Relaxed structures from a DFT study of the aqueous equilibrium [Co(H2O)6]³⁺ + C2H6O7P2²⁻ ⇌ [Co(C2H6O7P2)(H2O)4]⁺ + 2 H2O; ligand, in any protonation state: 1-hydroxyethane-1,1-diphosphonate

They can include metastable forms and fragments. Learned potentials proposed many of the starting structures.

A dissolved species (2 C, 1 Co, 14 H, 11 O and 2 P atoms, charge +1, singlet), relaxed in B3LYP-D4 in a continuum of water:
30
pbc="F F F"
Co -0.959 1.303 0.405
O 0.255 0.186 1.33
P 1.572 -0.312 0.692
O 2.35 -1.114 1.81
O 2.371 0.778 0.041
C 1.156 -1.585 -0.584
C 1.272 -3.025 -0.092
O 2.021 -1.414 -1.709
P -0.581 -1.23 -1.141
O -0.747 0.311 -1.187
O -0.637 -1.742 -2.641
O -1.621 -1.926 -0.323
H 2.317 -3.242 0.167
H 0.954 -3.715 -0.889
H 0.642 -3.193 0.79
O -2.366 0.164 1.065
O 0.433 2.512 -0.146
O -2.294 2.377 -0.5
O -1.211 2.414 1.977
H -3.236 0.5 0.783
H -2.242 2.264 -1.467
H -0.434 2.981 2.138
H 0.283 2.829 -1.054
H 2.303 -0.483 -1.76
H 0.16 -1.534 -3.165
H 2.731 -0.58 2.532
H -1.323 1.881 2.786
H -2.217 3.333 -0.33
H 1.303 2.001 -0.162
H -2.255 -0.739 0.632

A dissolved species (2 C, 1 Co, 16 H, 12 O and 2 P atoms, charge +1, singlet), relaxed in B3LYP-D4 in a continuum of water:
33
pbc="F F F"
Co -1.789 0.641 0.423
O -0.314 -0.262 1.126
P 0.466 -1.499 0.628
O -0.416 -2.612 0.165
O 1.397 -1.926 1.841
C 1.622 -0.933 -0.701
C 2.739 -1.952 -0.935
O 0.86 -0.745 -1.905
P 2.31 0.703 -0.131
O 2.83 0.452 1.25
O 3.574 0.987 -1.083
O 1.293 1.81 -0.342
H 2.305 -2.94 -1.159
H 3.349 -1.634 -1.793
H 3.389 -2.048 -0.056
O -2.683 0.317 2.105
O -3.364 1.603 -0.167
O -0.931 2.221 1.114
O -2.539 -0.982 -0.295
O -1.01 1.017 -1.279
H -1.321 3.051 0.784
H -1.901 -1.743 -0.165
H -2.084 -0.202 2.673
H -0.644 0.202 -1.709
H -3.663 2.301 0.444
H 0.684 -1.613 -2.305
H 3.346 1.366 -1.95
H -3.206 2.043 -1.022
H 2.073 -1.223 2.002
H -3.363 -1.231 0.16
H 0.009 2.195 0.765
H -0.148 1.501 -1.083
H -2.871 1.136 2.601

A dissolved species (2 C, 1 Co, 14 H, 11 O and 2 P atoms, charge +1, singlet), relaxed in B3LYP-D4 in a continuum of water:
30
pbc="F F F"
Co -0.924 1.345 0.343
O 0.226 0.169 1.275
P 1.556 -0.33 0.662
O 2.29 -1.173 1.78
O 2.392 0.761 0.062
C 1.161 -1.563 -0.659
C 1.172 -3.014 -0.184
O 2.112 -1.422 -1.717
P -0.515 -1.112 -1.326
O -0.627 0.433 -1.285
O -0.469 -1.534 -2.853
O -1.642 -1.813 -0.637
H 0.868 -3.676 -1.009
H 0.479 -3.159 0.655
H 2.186 -3.289 0.136
O -2.428 0.226 0.781
O 0.497 2.545 -0.158
O -2.165 2.565 -0.517
O -1.151 2.36 1.981
H -2.292 -0.664 0.323
H -2.988 2.112 -0.777
H -0.872 1.85 2.763
H 1.359 2.024 -0.141
H 2.42 -0.499 -1.753
H 0.384 -1.354 -3.293
H 2.708 -0.661 2.497
H -2.068 2.645 2.15
H -1.795 2.936 -1.339
H 0.59 3.251 0.506
H -2.464 0.04 1.736

A dissolved species (2 C, 1 Co, 16 H, 12 O and 2 P atoms, charge +1, singlet), relaxed in B3LYP-D4 in a continuum of water:
33
pbc="F F F"
Co -1.548 1.026 0.612
O 0.161 0.444 1.085
P 0.782 -0.964 1.181
O -0.157 -1.996 1.715
O 2.082 -0.808 2.075
C 1.425 -1.351 -0.509
C 2.349 -2.566 -0.501
O 0.295 -1.584 -1.374
P 2.292 0.19 -1.097
O 3.214 0.579 0.021
O 3.217 -0.289 -2.324
O 1.283 1.183 -1.619
H 1.831 -3.433 -0.061
H 2.641 -2.815 -1.531
H 3.257 -2.369 0.084
O -2.344 -0.367 1.689
O -3.308 1.758 0.246
O -1.47 2.147 2.194
O -1.742 -0.072 -0.934
O -0.634 2.361 -0.398
H -2.351 2.37 2.546
H -0.943 -0.662 -1.139
H -3.122 -0.76 1.255
H -1.184 2.764 -1.092
H -3.774 1.345 -0.503
H -0.002 -2.505 -1.278
H 2.75 -0.357 -3.175
H -3.312 2.717 0.07
H 2.74 -0.245 1.583
H -1.874 0.468 -1.734
H -1.035 2.997 2
H 0.159 1.902 -0.877
H -1.678 -1.106 1.79

A dissolved species (2 C, 1 Co, 14 H, 11 O and 2 P atoms, charge +1, singlet), relaxed in B3LYP-D4 in a continuum of water:
30
pbc="F F F"
Co -0.357 -1.514 0.522
O -1.482 0 0.362
P -0.962 1.42 0.696
O -2.209 2.399 0.643
O -0.296 1.513 2.032
C 0.118 1.964 -0.717
C 1.063 3.076 -0.269
O -0.731 2.47 -1.749
P 0.973 0.448 -1.338
O 1.114 -0.544 -0.159
O 2.432 0.936 -1.703
O 0.195 -0.098 -2.498
H 1.642 3.437 -1.131
H 1.756 2.715 0.502
H 0.482 3.914 0.144
O -0.971 -2.056 -1.223
O 0.152 -1.032 2.313
O 0.767 -3.092 0.585
O -1.836 -2.516 1.29
H -2.484 2.642 -0.263
H -1.031 1.732 -2.31
H 2.992 0.288 -2.17
H -0.58 -2.911 -1.476
H -0.626 -1.383 -1.89
H 1.09 -1.235 2.479
H 0.061 -0.029 2.398
H 0.726 -3.584 1.426
H 1.704 -2.854 0.453
H -2.027 -3.353 0.829
H -1.674 -2.752 2.222

A dissolved species (2 C, 1 Co, 16 H, 12 O and 2 P atoms, charge +1, singlet), relaxed in B3LYP-D4 in a continuum of water:
33
pbc="F F F"
Co -1.501 1.046 0.68
O 0.23 0.458 1.053
P 0.84 -0.955 1.138
O -0.081 -1.969 1.734
O 2.186 -0.804 1.962
C 1.389 -1.369 -0.578
C 2.3 -2.594 -0.604
O 0.212 -1.601 -1.377
P 2.236 0.157 -1.229
O 3.217 0.551 -0.162
O 3.098 -0.343 -2.493
O 1.211 1.15 -1.713
H 3.238 -2.401 -0.068
H 1.796 -3.45 -0.128
H 2.537 -2.857 -1.645
O -2.226 -0.303 1.857
O -3.279 1.78 0.415
O -1.306 2.219 2.215
O -1.801 -0.099 -0.814
O -0.657 2.346 -0.43
H -1.015 3.11 1.949
H -1.01 -0.686 -1.062
H -3.051 -0.686 1.508
H -1.253 2.717 -1.105
H -3.298 2.752 0.338
H -0.08 -2.522 -1.265
H 2.591 -0.409 -3.321
H -3.761 1.439 -0.36
H 2.823 -0.253 1.429
H -1.997 0.415 -1.618
H -2.133 2.341 2.715
H 0.112 1.878 -0.937
H -1.569 -1.056 1.915

A dissolved species (2 C, 1 Co, 14 H, 11 O and 2 P atoms, charge +1, singlet), relaxed in B3LYP-D4 in a continuum of water:
30
pbc="F F F"
Co -0.344 -1.477 0.615
O -1.446 0.052 0.439
P -0.901 1.472 0.729
O -2.137 2.465 0.676
O -0.207 1.593 2.047
C 0.158 1.964 -0.719
C 1.124 3.078 -0.323
O -0.705 2.449 -1.75
P 0.984 0.421 -1.312
O 1.13 -0.545 -0.113
O 2.443 0.878 -1.712
O 0.179 -0.143 -2.446
H 1.826 2.734 0.447
H 0.56 3.935 0.073
H 1.691 3.404 -1.206
O -1.002 -2.042 -1.108
O 0.202 -0.959 2.386
O 0.793 -3.037 0.784
O -1.826 -2.429 1.442
H -2.455 2.659 -0.227
H -1.017 1.699 -2.287
H 2.988 0.205 -2.162
H -0.664 -2.917 -1.368
H -0.651 -1.392 -1.794
H 1.136 -1.189 2.54
H 0.14 0.045 2.45
H 1.495 -3.039 0.108
H 0.325 -3.887 0.693
H -2.248 -3.081 0.854
H -1.57 -2.914 2.247

A dissolved species (2 C, 1 Co, 16 H, 12 O and 2 P atoms, charge +1, quintet), relaxed in B3LYP-D4 in a continuum of water:
33
pbc="F F F"
Co -1.64 0.767 0.014
O 0.358 0.887 0.531
P 1.184 0.243 1.616
O 1.941 1.072 2.581
O 0.328 -0.848 2.389
C 2.563 -0.795 0.617
C 3.623 0.233 0.19
O 2.951 -1.71 1.487
P 1.734 -1.611 -0.836
O 2.967 -2.449 -1.379
O 1.478 -0.54 -1.959
O 0.542 -2.435 -0.497
H 4.351 -0.258 -0.474
H 4.149 0.6 1.081
H 3.177 1.082 -0.345
O -3.682 0.741 -0.536
O -1.633 2.796 -0.595
O -1.039 0.311 -2.034
O -1.586 -1.294 0.514
O -2.258 1.196 1.996
H -0.454 -1.17 1.872
H 2.81 -2.954 -2.198
H 0.546 -0.172 -1.991
H -0.911 -1.831 0.012
H -4.19 -0.04 -0.264
H -3.871 0.862 -1.481
H -0.797 3.256 -0.415
H -2.327 3.357 -0.212
H -1.17 1.066 -2.635
H -1.543 -0.423 -2.427
H -2.404 -1.809 0.587
H -1.984 0.543 2.662
H -3.21 1.328 2.131

A dissolved species (2 C, 1 Co, 14 H, 11 O and 2 P atoms, charge +1, quintet), relaxed in B3LYP-D4 in a continuum of water:
30
pbc="F F F"
Co -1.212 0.196 1.068
O 0.895 0.367 0.875
P 1.749 -0.844 0.597
O 1.412 -2.137 1.246
O 3.286 -0.535 0.837
C 1.643 -1.067 -1.383
C 2.595 -0.052 -2.034
O 1.948 -2.341 -1.553
P -0.149 -0.733 -1.791
O -1.106 -1.008 -0.672
O -0.34 -1.659 -3.048
O -0.277 0.743 -2.318
H 2.431 -0.055 -3.122
H 2.428 0.966 -1.657
H 3.632 -0.354 -1.832
O -1.248 1.361 2.828
O -1.316 1.989 -0.211
O -1.05 -1.548 2.235
O -3.31 0.135 1.092
H -2.21 2.356 -0.316
H -3.762 0.576 0.354
H -1.091 -1.42 3.196
H -0.767 2.723 0.116
H -0.397 1.438 3.291
H -0.66 1.365 -1.634
H 3.577 0.374 0.64
H -0.167 -1.951 2.042
H -3.741 0.465 1.898
H -1.582 2.269 2.742
H -1.211 -1.622 -3.488

A dissolved species (2 C, 1 Co, 12 H, 10 O and 2 P atoms, charge +1, quintet), relaxed in B3LYP-D4 in a continuum of water:
27
pbc="F F F"
Co 0.739 -0.923 0.829
O -0.036 0.904 1.623
P -0.901 1.652 0.66
O -2.385 1.852 1.136
O -0.509 3.12 0.308
C -0.881 0.63 -0.911
C -1.941 0.986 -1.935
O -0.793 -0.652 -0.551
P 0.969 0.984 -1.589
O 1.796 0.143 -0.655
O 1.125 2.464 -1.645
O 0.951 0.416 -3.064
H -1.869 2.043 -2.224
H -2.938 0.804 -1.505
H -1.821 0.358 -2.829
O 2.383 -0.868 2.129
O -0.429 -2.001 2.194
O 1.426 -2.717 -0.022
H -2.782 1.1 1.614
H 0.198 3.151 -0.405
H 1.017 -0.554 -3.143
H 2.2 -1.086 3.058
H 3.148 -1.411 1.876
H -1.086 -1.473 2.678
H 0.044 -2.517 2.867
H 1.209 -3.536 0.452
H 1.166 -2.869 -0.946

A dissolved species (2 C, 1 Co, 16 H, 12 O and 2 P atoms, charge +1, quintet), relaxed in B3LYP-D4 in a continuum of water:
33
pbc="F F F"
Co 1.399 0.858 1.04
O 0.463 0.767 -0.798
P 0.24 -0.41 -1.707
O 0.828 -1.727 -1.348
O 0.651 -0.064 -3.204
C -1.724 -0.607 -1.865
C -1.991 -1.945 -2.567
O -2.07 0.481 -2.536
P -2.396 -0.522 -0.126
O -1.725 -1.654 0.732
O -2.338 0.834 0.477
O -3.864 -1.058 -0.388
H -1.426 -1.994 -3.509
H -3.064 -2.012 -2.798
H -1.705 -2.793 -1.933
O 0.454 -0.895 1.986
O 2.369 2.614 0.308
O 2.833 -0.593 0.415
O -0.245 1.922 1.792
O 2.603 1.132 2.763
H 0.4 0.826 -3.51
H -0.886 -1.39 1.22
H -1.057 1.584 1.33
H -4.464 -1.042 0.381
H 0.189 -0.692 2.9
H 1.071 -1.645 2.059
H 2.842 3.146 0.968
H 1.782 3.234 -0.154
H 3.614 -0.244 -0.043
H 2.395 -1.194 -0.223
H -0.227 2.881 1.65
H 2.34 1.852 3.359
H 2.712 0.351 3.33

A dissolved species with 12 outer waters (2 C, 1 Co, 38 H, 23 O and 2 P atoms, charge +1, singlet), relaxed in B3LYP-D4 in a continuum of water:
66
pbc="F F F"
Co -0.626 0.137 -0.224
O 0.412 -1.121 0.753
P 1.882 -1.48 0.429
O 2.373 -2.373 1.617
O 2.745 -0.268 0.18
C 1.885 -2.508 -1.111
C 1.952 -4.008 -0.831
O 3.015 -2.146 -1.903
P 0.312 -2.088 -2.032
O 0.032 -0.58 -1.846
O 0.635 -2.279 -3.555
O -0.816 -2.974 -1.582
H 2.908 -4.249 -0.345
H 1.884 -4.568 -1.776
H 1.131 -4.325 -0.176
O -2.086 -1.14 -0.141
O 0.783 1.416 -0.234
O -1.767 1.27 -1.265
O -1.266 0.896 1.44
H -2.84 -0.772 -0.634
H -1.372 1.462 -2.16
H -0.66 1.636 1.752
H 0.822 2.064 -0.991
H 3.203 -1.2 -1.777
H 0.782 -1.409 -4.081
H 2.143 -1.943 2.532
H -1.223 0.215 2.175
H -2.05 2.149 -0.876
H 1.654 0.936 -0.195
H -1.793 -1.95 -0.649
O -0.875 -3.179 2.16
H -0.425 -2.554 1.554
H -1.344 -3.799 1.559
O -0.159 4.628 0.239
H 0.128 4.049 0.978
H -1.093 4.358 0.084
O -1.812 -4.865 0.153
H -2.761 -4.904 -0.037
H -1.442 -4.257 -0.526
O 0.916 3.456 -1.93
H 1.819 3.766 -2.098
H 0.558 4.012 -1.181
O 0.906 -0.081 -4.863
H 0.406 0.639 -4.405
H 1.826 0.225 -4.892
O -2.663 3.569 -0.281
H -3.304 4.009 -0.859
H -3.174 3.227 0.498
O 1.74 -1.111 3.767
H 0.76 -1.014 3.75
H 2.078 -0.223 3.506
O 2.632 1.255 2.575
H 2.83 0.81 1.721
H 3.46 1.676 2.853
O -1.073 -0.834 3.47
H -1.248 -1.746 3.133
H -1.674 -0.696 4.218
O -0.574 1.911 -3.594
H -0.003 2.58 -3.143
H -1.121 2.412 -4.22
O 0.358 2.794 2.353
H 1.217 2.31 2.447
H 0.132 3.105 3.243
O -3.68 2.273 1.857
H -4.471 1.746 1.666
H -2.925 1.654 1.748
